Relaxed structures from a DFT study of V on Ir's site at the 1/2⟨110⟩ 60° dislocation in Ir (Fm-3m)

They can include metastable forms and reference structures, such as a clean host or a free molecule. Learned potentials proposed many of the starting structures, and made any amorphous part.

The defect in the dipole's cell (Ir629V), relaxed in PBEsol with the first 420 atoms held:
630
Lattice="41.2196 0 -0.6772 1.2199 26.5685 0.7014 0 0 8.1259" pbc="T T T"
Ir 29.19 1.041 -0.292
Ir 24.336 1.26 -0.314
Ir 35.643 3.057 -0.193
Ir 30.854 3.17 -0.224
Ir 26.027 3.374 -0.24
Ir 32.51 5.323 -0.163
Ir 27.737 5.492 -0.171
Ir 22.82 5.698 -0.175
Ir 40.429 3.069 -0.131
Ir 37.247 5.254 -0.142
Ir 34.148 7.5 -0.118
Ir 38.822 7.468 -0.115
Ir 29.502 7.641 -0.119
Ir 24.94 7.872 -0.109
Ir 20.484 8.04 -0.073
Ir 26.536 10.019 -0.053
Ir 16.011 7.983 0.024
Ir 21.998 10.23 -0.01
Ir 28.119 12.183 -0.007
Ir 23.564 12.403 0.025
Ir 17.475 10.246 0.074
Ir 19.005 12.484 0.07
Ir 25.146 14.57 0.064
Ir 15.953 14.682 0.139
Ir 20.551 14.695 0.09
Ir 22.118 16.889 0.12
Ir 12.946 10.178 0.213
Ir 14.444 12.432 0.158
Ir 11.351 14.57 0.23
Ir 23.715 19.074 0.159
Ir 25.382 21.24 0.206
Ir 11.497 7.925 0.259
Ir 9.859 12.287 0.304
Ir 27.056 23.379 0.269
Ir 28.732 25.497 0.338
Ir 23.893 25.694 0.313
Ir 8.376 9.992 0.387
Ir 5.27 12.09 0.448
Ir 6.76 14.384 0.36
Ir 2.274 7.549 0.544
Ir 6.922 7.704 0.468
Ir 3.773 9.811 0.503
Ir 2.463 0.949 0.604
Ir 3.997 3.19 0.607
Ir 0.762 5.301 0.563
Ir 5.506 5.436 0.586
Ir 7.292 1.122 0.678
Ir 8.803 3.365 0.669
Ir 10.305 5.602 0.677
Ir 12.145 1.304 0.775
Ir 17.028 1.386 0.948
Ir 13.699 3.519 0.879
Ir 21.9 1.357 1.022
Ir 18.641 3.585 1.041
Ir 26.766 1.15 1.052
Ir 33.252 3.097 1.143
Ir 28.447 3.265 1.122
Ir 23.597 3.489 1.104
Ir 15.245 5.711 1.092
Ir 38.034 3.048 1.187
Ir 34.88 5.274 1.2
Ir 39.614 5.263 1.228
Ir 30.131 5.398 1.186
Ir 25.317 5.599 1.183
Ir 20.22 5.746 1.175
Ir 36.484 7.469 1.239
Ir 41.159 7.496 1.235
Ir 31.819 7.558 1.235
Ir 27.206 7.746 1.238
Ir 18.258 8.008 1.315
Ir 22.705 7.995 1.259
Ir 28.818 9.905 1.289
Ir 24.265 10.141 1.319
Ir 19.733 10.259 1.379
Ir 25.842 12.299 1.363
Ir 21.284 12.469 1.398
Ir 22.851 14.649 1.43
Ir 6.988 25.452 1.382
Ir 13.752 7.978 1.495
Ir 15.216 10.219 1.49
Ir 16.726 12.467 1.462
Ir 13.652 14.636 1.533
Ir 18.251 14.704 1.465
Ir 24.428 16.827 1.468
Ir 15.171 16.891 1.512
Ir 19.802 16.921 1.481
Ir 12.038 19.034 1.535
Ir 26.037 19 1.513
Ir 16.707 19.131 1.51
Ir 21.382 19.122 1.511
Ir 8.789 21.141 1.481
Ir 13.537 21.285 1.504
Ir 18.272 21.353 1.531
Ir 10.291 23.387 1.456
Ir 15.081 23.522 1.514
Ir 11.82 25.629 1.454
Ir 12.154 12.372 1.579
Ir 9.054 14.484 1.645
Ir 10.546 16.768 1.584
Ir 7.398 18.868 1.626
Ir 23.007 21.306 1.554
Ir 24.653 23.467 1.613
Ir 19.867 23.557 1.579
Ir 16.652 25.742 1.564
Ir 21.483 25.749 1.647
Ir 9.222 7.81 1.74
Ir 10.664 10.097 1.656
Ir 7.565 12.187 1.735
Ir 26.309 25.604 1.682
Ir 6.079 9.893 1.807
Ir 1.602 3.119 1.934
Ir 3.131 5.362 1.928
Ir 4.603 7.618 1.871
Ir 4.875 1.031 1.997
Ir 6.399 3.274 1.99
Ir 7.892 5.521 1.958
Ir 9.719 1.218 2.072
Ir 11.224 3.461 2.081
Ir 14.583 1.353 2.225
Ir 19.468 1.397 2.347
Ir 16.165 3.555 2.34
Ir 12.782 5.647 2.277
Ir 29.19 1.041 2.416
Ir 24.336 1.26 2.395
Ir 21.138 3.581 2.435
Ir 35.643 3.057 2.515
Ir 30.854 3.17 2.485
Ir 26.027 3.374 2.469
Ir 32.51 5.323 2.546
Ir 27.737 5.492 2.538
Ir 17.706 5.741 2.507
Ir 22.82 5.698 2.534
Ir 40.429 3.069 2.577
Ir 37.247 5.254 2.567
Ir 34.148 7.5 2.59
Ir 38.822 7.468 2.594
Ir 29.502 7.641 2.589
Ir 24.94 7.872 2.6
Ir 20.484 8.04 2.636
Ir 16.011 7.983 2.732
Ir 26.536 10.019 2.656
Ir 21.998 10.23 2.698
Ir 28.119 12.183 2.702
Ir 23.564 12.403 2.733
Ir 17.475 10.246 2.783
Ir 19.005 12.484 2.778
Ir 25.146 14.57 2.772
Ir 15.953 14.682 2.848
Ir 20.551 14.695 2.799
Ir 17.486 16.921 2.847
Ir 22.118 16.889 2.828
Ir 11.166 21.22 2.848
Ir 7.888 23.301 2.78
Ir 12.688 23.464 2.837
Ir 9.407 25.544 2.772
Ir 12.946 10.178 2.922
Ir 14.444 12.432 2.867
Ir 11.351 14.57 2.938
Ir 12.857 16.839 2.896
Ir 9.711 18.96 2.923
Ir 14.371 19.093 2.871
Ir 19.045 19.142 2.863
Ir 23.715 19.074 2.867
Ir 25.382 21.24 2.915
Ir 15.905 21.333 2.87
Ir 20.639 21.343 2.898
Ir 17.475 23.554 2.904
Ir 14.233 25.7 2.857
Ir 11.497 7.925 2.968
Ir 9.859 12.287 3.013
Ir 8.244 16.68 2.993
Ir 27.056 23.379 2.977
Ir 22.258 23.529 2.953
Ir 28.732 25.497 3.046
Ir 23.893 25.694 3.022
Ir 19.07 25.762 2.969
Ir 8.376 9.992 3.096
Ir 6.76 14.384 3.069
Ir 6.922 7.704 3.177
Ir 3.773 9.811 3.212
Ir 5.27 12.09 3.156
Ir 2.463 0.949 3.312
Ir 3.997 3.19 3.316
Ir 0.762 5.301 3.272
Ir 5.506 5.436 3.295
Ir 2.274 7.549 3.253
Ir 7.292 1.122 3.386
Ir 8.803 3.365 3.377
Ir 10.305 5.602 3.386
Ir 12.145 1.304 3.484
Ir 13.699 3.519 3.587
Ir 17.028 1.386 3.657
Ir 21.9 1.357 3.731
Ir 18.641 3.585 3.749
Ir 26.766 1.15 3.761
Ir 28.447 3.265 3.831
Ir 23.597 3.489 3.813
Ir 15.245 5.711 3.801
Ir 38.034 3.048 3.895
Ir 33.252 3.097 3.852
Ir 34.88 5.274 3.908
Ir 39.614 5.263 3.937
Ir 30.131 5.398 3.894
Ir 25.317 5.599 3.892
Ir 20.22 5.746 3.883
Ir 36.484 7.469 3.947
Ir 41.159 7.496 3.944
Ir 31.819 7.558 3.943
Ir 27.206 7.746 3.947
Ir 18.258 8.008 4.023
Ir 22.705 7.995 3.968
Ir 28.818 9.905 3.998
Ir 24.265 10.141 4.028
Ir 19.733 10.259 4.088
Ir 25.842 12.299 4.071
Ir 21.284 12.469 4.106
Ir 22.851 14.649 4.139
Ir 6.988 25.452 4.091
Ir 13.752 7.978 4.203
Ir 15.216 10.219 4.199
Ir 16.726 12.467 4.17
Ir 13.652 14.636 4.241
Ir 18.251 14.704 4.174
Ir 24.428 16.827 4.177
Ir 15.171 16.891 4.221
Ir 19.802 16.921 4.19
Ir 12.038 19.034 4.244
Ir 26.037 19 4.222
Ir 16.707 19.132 4.218
Ir 21.382 19.122 4.219
Ir 8.789 21.141 4.19
Ir 13.537 21.285 4.213
Ir 18.272 21.353 4.239
Ir 10.291 23.387 4.164
Ir 15.081 23.522 4.222
Ir 11.82 25.629 4.163
Ir 12.154 12.372 4.288
Ir 10.546 16.768 4.292
Ir 7.398 18.868 4.335
Ir 23.007 21.306 4.263
Ir 24.653 23.467 4.322
Ir 19.867 23.557 4.287
Ir 16.652 25.742 4.273
Ir 9.222 7.81 4.449
Ir 10.664 10.097 4.365
Ir 7.565 12.187 4.444
Ir 9.054 14.484 4.353
Ir 26.309 25.604 4.39
Ir 21.483 25.749 4.355
Ir 6.079 9.893 4.516
Ir 1.602 3.119 4.642
Ir 3.131 5.362 4.637
Ir 4.603 7.618 4.579
Ir 4.875 1.031 4.705
Ir 6.399 3.274 4.699
Ir 7.892 5.521 4.667
Ir 9.719 1.218 4.78
Ir 11.224 3.461 4.79
Ir 14.583 1.353 4.933
Ir 16.165 3.555 5.048
Ir 12.782 5.647 4.985
Ir 29.19 1.041 5.125
Ir 24.336 1.26 5.103
Ir 19.468 1.397 5.056
Ir 21.138 3.581 5.144
Ir 35.643 3.057 5.224
Ir 30.854 3.17 5.194
Ir 26.027 3.374 5.178
Ir 27.737 5.492 5.246
Ir 17.706 5.741 5.216
Ir 22.82 5.698 5.243
Ir 40.429 3.069 5.286
Ir 32.51 5.323 5.254
Ir 37.247 5.254 5.275
Ir 34.148 7.5 5.299
Ir 38.822 7.468 5.302
Ir 29.502 7.641 5.298
Ir 24.94 7.872 5.308
Ir 20.484 8.04 5.344
Ir 16.011 7.983 5.441
Ir 26.536 10.019 5.365
Ir 21.998 10.23 5.407
Ir 28.119 12.183 5.411
Ir 23.564 12.403 5.442
Ir 17.475 10.246 5.492
Ir 19.005 12.484 5.487
Ir 25.146 14.57 5.481
Ir 20.551 14.695 5.508
Ir 22.118 16.889 5.537
Ir 7.888 23.301 5.489
Ir 12.688 23.464 5.546
Ir 9.407 25.544 5.481
Ir 12.946 10.178 5.63
Ir 14.444 12.432 5.576
Ir 11.351 14.57 5.647
Ir 15.953 14.682 5.556
Ir 12.857 16.839 5.605
Ir 17.486 16.921 5.556
Ir 9.711 18.96 5.631
Ir 14.371 19.093 5.58
Ir 19.045 19.142 5.572
Ir 23.715 19.074 5.576
Ir 11.166 21.22 5.557
Ir 25.382 21.24 5.623
Ir 15.905 21.333 5.579
Ir 20.639 21.343 5.607
Ir 17.475 23.554 5.613
Ir 14.233 25.7 5.565
Ir 11.497 7.925 5.676
Ir 9.859 12.287 5.722
Ir 8.244 16.68 5.702
Ir 27.056 23.379 5.686
Ir 22.258 23.529 5.662
Ir 23.893 25.694 5.73
Ir 19.07 25.762 5.678
Ir 8.376 9.992 5.804
Ir 6.76 14.384 5.778
Ir 28.732 25.497 5.755
Ir 6.922 7.704 5.885
Ir 3.773 9.811 5.921
Ir 5.27 12.09 5.865
Ir 2.463 0.949 6.021
Ir 3.997 3.19 6.024
Ir 0.762 5.301 5.981
Ir 5.506 5.436 6.003
Ir 2.274 7.549 5.961
Ir 7.292 1.122 6.095
Ir 8.803 3.365 6.086
Ir 10.305 5.602 6.094
Ir 12.145 1.304 6.192
Ir 13.699 3.519 6.296
Ir 17.028 1.386 6.366
Ir 21.9 1.357 6.439
Ir 26.766 1.15 6.47
Ir 28.447 3.265 6.539
Ir 23.597 3.489 6.521
Ir 18.641 3.585 6.458
Ir 15.245 5.711 6.509
Ir 38.034 3.048 6.604
Ir 33.252 3.097 6.561
Ir 34.88 5.274 6.617
Ir 39.614 5.263 6.645
Ir 30.131 5.398 6.603
Ir 25.317 5.599 6.6
Ir 20.22 5.746 6.592
Ir 36.484 7.469 6.656
Ir 41.159 7.496 6.652
Ir 31.819 7.558 6.652
Ir 27.206 7.746 6.655
Ir 18.258 8.008 6.732
Ir 22.705 7.995 6.677
Ir 28.818 9.905 6.707
Ir 24.265 10.141 6.737
Ir 19.733 10.259 6.796
Ir 25.842 12.299 6.78
Ir 21.284 12.469 6.815
Ir 22.851 14.649 6.848
Ir 6.988 25.452 6.799
Ir 13.752 7.978 6.912
Ir 15.216 10.219 6.908
Ir 16.726 12.467 6.879
Ir 18.251 14.704 6.882
Ir 24.428 16.827 6.886
Ir 15.171 16.891 6.929
Ir 19.802 16.921 6.899
Ir 26.037 19 6.931
Ir 16.707 19.132 6.927
Ir 21.382 19.122 6.928
Ir 8.789 21.141 6.899
Ir 13.537 21.285 6.922
Ir 18.272 21.353 6.948
Ir 10.291 23.387 6.873
Ir 15.081 23.522 6.931
Ir 11.82 25.629 6.871
Ir 12.154 12.372 6.997
Ir 13.652 14.636 6.95
Ir 10.546 16.768 7.001
Ir 7.398 18.868 7.043
Ir 12.038 19.034 6.952
Ir 23.007 21.306 6.971
Ir 24.653 23.467 7.03
Ir 19.867 23.557 6.996
Ir 16.652 25.742 6.982
Ir 10.664 10.097 7.074
Ir 9.054 14.484 7.062
Ir 26.309 25.604 7.099
Ir 21.483 25.749 7.064
Ir 9.222 7.81 7.158
Ir 6.079 9.893 7.224
Ir 7.565 12.187 7.153
Ir 3.131 5.362 7.346
Ir 4.603 7.618 7.288
Ir 4.875 1.031 7.414
Ir 1.602 3.119 7.351
Ir 6.399 3.274 7.407
Ir 7.892 5.521 7.376
Ir 9.719 1.218 7.489
Ir 11.224 3.461 7.498
Ir 14.583 1.353 7.642
Ir 12.782 5.647 7.694
Ir 19.468 1.397 7.765
Ir 16.165 3.555 7.757
Ir 21.138 3.581 7.852
Ir 17.706 5.741 7.925
Ir 7.888 23.301 8.198
Ir 9.407 25.544 8.19
Ir 12.857 16.839 8.313
Ir 17.486 16.921 8.265
Ir 9.711 18.96 8.34
Ir 14.371 19.093 8.289
Ir 19.045 19.142 8.28
Ir 11.166 21.22 8.266
Ir 15.905 21.333 8.287
Ir 20.639 21.343 8.316
Ir 12.688 23.464 8.254
Ir 17.475 23.554 8.321
Ir 14.233 25.7 8.274
Ir 8.244 16.68 8.411
Ir 22.258 23.529 8.371
Ir 19.07 25.762 8.387
Ir 34.021 0.871 -0.262
Ir 38.849 0.856 -0.193
Ir 35.735 9.694 -0.085
Ir 40.366 9.702 -0.111
Ir 31.115 9.812 -0.072
Ir 37.291 11.91 -0.063
Ir 38.821 14.147 -0.054
Ir 40.328 16.391 -0.074
Ir 41.798 18.63 -0.061
Ir 32.694 11.987 -0.032
Ir 34.258 14.144 0.003
Ir 29.709 14.35 0.037
Ir 35.829 16.363 0.031
Ir 31.288 16.509 0.081
Ir 26.727 16.741 0.108
V 37.274 18.648 0.102
Ir 32.863 18.65 0.14
Ir 28.341 18.902 0.157
Ir 35.29 20.844 0.209
Ir 30.182 21.047 0.211
Ir 40.252 20.885 0.267
Ir 36.857 23.011 0.342
Ir 31.905 23.155 0.285
Ir 3.661 16.478 0.444
Ir 38.468 25.216 0.426
Ir 33.599 25.275 0.365
Ir 2.168 14.214 0.516
Ir 41.782 23.076 0.457
Ir 0.669 11.957 0.553
Ir 36.432 0.846 1.119
Ir 31.611 0.94 1.074
Ir 33.421 9.737 1.276
Ir 38.05 9.684 1.259
Ir 34.993 11.924 1.31
Ir 39.588 11.918 1.263
Ir 30.4 12.071 1.334
Ir 36.548 14.136 1.332
Ir 41.097 14.169 1.255
Ir 38.067 16.4 1.322
Ir 2.135 25.277 1.273
Ir 31.983 14.237 1.376
Ir 27.43 14.466 1.405
Ir 33.554 16.401 1.412
Ir 39.509 18.631 1.376
Ir 3.98 20.983 1.355
Ir 5.483 23.21 1.392
Ir 29.014 16.631 1.451
Ir 35.097 18.555 1.461
Ir 30.616 18.781 1.504
Ir 37.802 20.832 1.579
Ir 32.649 20.935 1.564
Ir 27.77 21.151 1.564
Ir 29.473 23.273 1.631
Ir 5.948 16.579 1.71
Ir 34.357 23.04 1.655
Ir 39.324 23.045 1.733
Ir 36.032 25.213 1.744
Ir 31.162 25.384 1.703
Ir 4.464 14.288 1.794
Ir 2.835 18.655 1.849
Ir 40.914 25.245 1.842
Ir 0.049 0.885 1.905
Ir 1.46 9.749 1.895
Ir 2.97 12.012 1.86
Ir 1.377 16.417 1.887
Ir 34.023 0.869 2.447
Ir 1.474 20.937 2.41
Ir 38.848 0.855 2.517
Ir 35.734 9.693 2.624
Ir 40.365 9.707 2.6
Ir 31.114 9.809 2.636
Ir 37.291 11.903 2.644
Ir 40.325 16.393 2.636
Ir 41.8 18.633 2.65
Ir 32.692 11.982 2.677
Ir 38.824 14.129 2.659
Ir 34.265 14.157 2.71
Ir 29.708 14.349 2.745
Ir 35.821 16.355 2.737
Ir 3.048 23.111 2.671
Ir 4.559 25.355 2.694
Ir 31.287 16.508 2.79
Ir 26.727 16.741 2.816
Ir 37.298 18.571 2.768
Ir 6.397 21.055 2.811
Ir 32.854 18.654 2.855
Ir 28.342 18.902 2.868
Ir 35.239 20.861 2.919
Ir 30.181 21.047 2.919
Ir 40.236 20.882 2.976
Ir 31.902 23.157 2.994
Ir 5.101 18.755 3.079
Ir 36.836 23.013 3.051
Ir 38.465 25.215 3.135
Ir 33.599 25.274 3.072
Ir 2.169 14.214 3.224
Ir 3.661 16.477 3.152
Ir 41.776 23.074 3.166
Ir 0.669 11.956 3.261
Ir 36.433 0.847 3.828
Ir 31.611 0.938 3.783
Ir 33.421 9.737 3.985
Ir 38.05 9.681 3.968
Ir 34.992 11.925 4.018
Ir 39.588 11.921 3.973
Ir 30.401 12.072 4.043
Ir 36.545 14.128 4.044
Ir 41.102 14.169 3.963
Ir 2.133 25.276 3.983
Ir 31.986 14.239 4.084
Ir 27.43 14.467 4.114
Ir 33.556 16.406 4.123
Ir 38.077 16.363 4.052
Ir 39.53 18.627 4.114
Ir 3.982 20.983 4.064
Ir 5.483 23.21 4.1
Ir 29.013 16.632 4.16
Ir 35.089 18.566 4.178
Ir 30.622 18.782 4.215
Ir 37.774 20.846 4.283
Ir 32.649 20.941 4.275
Ir 27.774 21.152 4.272
Ir 29.474 23.273 4.34
Ir 5.948 16.578 4.418
Ir 34.349 23.043 4.366
Ir 39.315 23.042 4.447
Ir 31.161 25.385 4.412
Ir 4.464 14.288 4.502
Ir 36.029 25.214 4.454
Ir 0.049 0.886 4.614
Ir 1.461 9.749 4.604
Ir 2.971 12.012 4.568
Ir 1.378 16.412 4.594
Ir 2.827 18.655 4.559
Ir 40.908 25.241 4.551
Ir 1.478 20.94 5.118
Ir 34.023 0.87 5.156
Ir 38.848 0.855 5.225
Ir 35.734 9.693 5.332
Ir 40.364 9.708 5.305
Ir 31.114 9.81 5.345
Ir 40.329 16.391 5.344
Ir 41.809 18.629 5.35
Ir 37.291 11.902 5.354
Ir 32.693 11.983 5.385
Ir 38.824 14.127 5.358
Ir 34.265 14.159 5.423
Ir 3.052 23.112 5.38
Ir 4.56 25.356 5.403
Ir 29.708 14.349 5.454
Ir 35.823 16.362 5.452
Ir 31.287 16.507 5.499
Ir 26.727 16.74 5.525
Ir 37.289 18.596 5.543
Ir 6.398 21.055 5.52
Ir 32.859 18.653 5.555
Ir 28.342 18.902 5.573
Ir 35.223 20.858 5.627
Ir 30.181 21.047 5.628
Ir 40.239 20.876 5.68
Ir 31.901 23.156 5.703
Ir 5.1 18.757 5.783
Ir 36.831 23.011 5.759
Ir 38.463 25.212 5.843
Ir 33.599 25.274 5.783
Ir 2.169 14.214 5.934
Ir 3.66 16.478 5.86
Ir 41.775 23.073 5.872
Ir 0.669 11.957 5.971
Ir 36.432 0.847 6.537
Ir 31.611 0.94 6.492
Ir 33.421 9.738 6.693
Ir 38.05 9.684 6.678
Ir 34.994 11.925 6.725
Ir 39.589 11.916 6.684
Ir 41.097 14.168 6.673
Ir 2.133 25.276 6.69
Ir 30.4 12.072 6.751
Ir 36.547 14.134 6.752
Ir 31.984 14.238 6.792
Ir 27.43 14.466 6.823
Ir 33.556 16.404 6.835
Ir 38.07 16.399 6.775
Ir 3.982 20.983 6.774
Ir 5.484 23.21 6.809
Ir 29.013 16.631 6.869
Ir 35.102 18.558 6.912
Ir 39.508 18.641 6.853
Ir 30.617 18.782 6.925
Ir 37.802 20.824 6.994
Ir 32.648 20.936 6.986
Ir 27.771 21.152 6.981
Ir 29.473 23.273 7.048
Ir 5.947 16.579 7.127
Ir 34.362 23.036 7.079
Ir 31.162 25.384 7.12
Ir 4.464 14.288 7.211
Ir 39.322 23.045 7.159
Ir 36.031 25.212 7.164
Ir 0.049 0.885 7.322
Ir 1.46 9.749 7.312
Ir 2.97 12.013 7.277
Ir 1.377 16.415 7.304
Ir 2.834 18.654 7.271
Ir 40.913 25.244 7.26
Ir 1.475 20.936 7.825
Ir 3.05 23.112 8.087
Ir 4.559 25.356 8.111
Ir 6.397 21.055 8.228
Ir 5.103 18.756 8.495
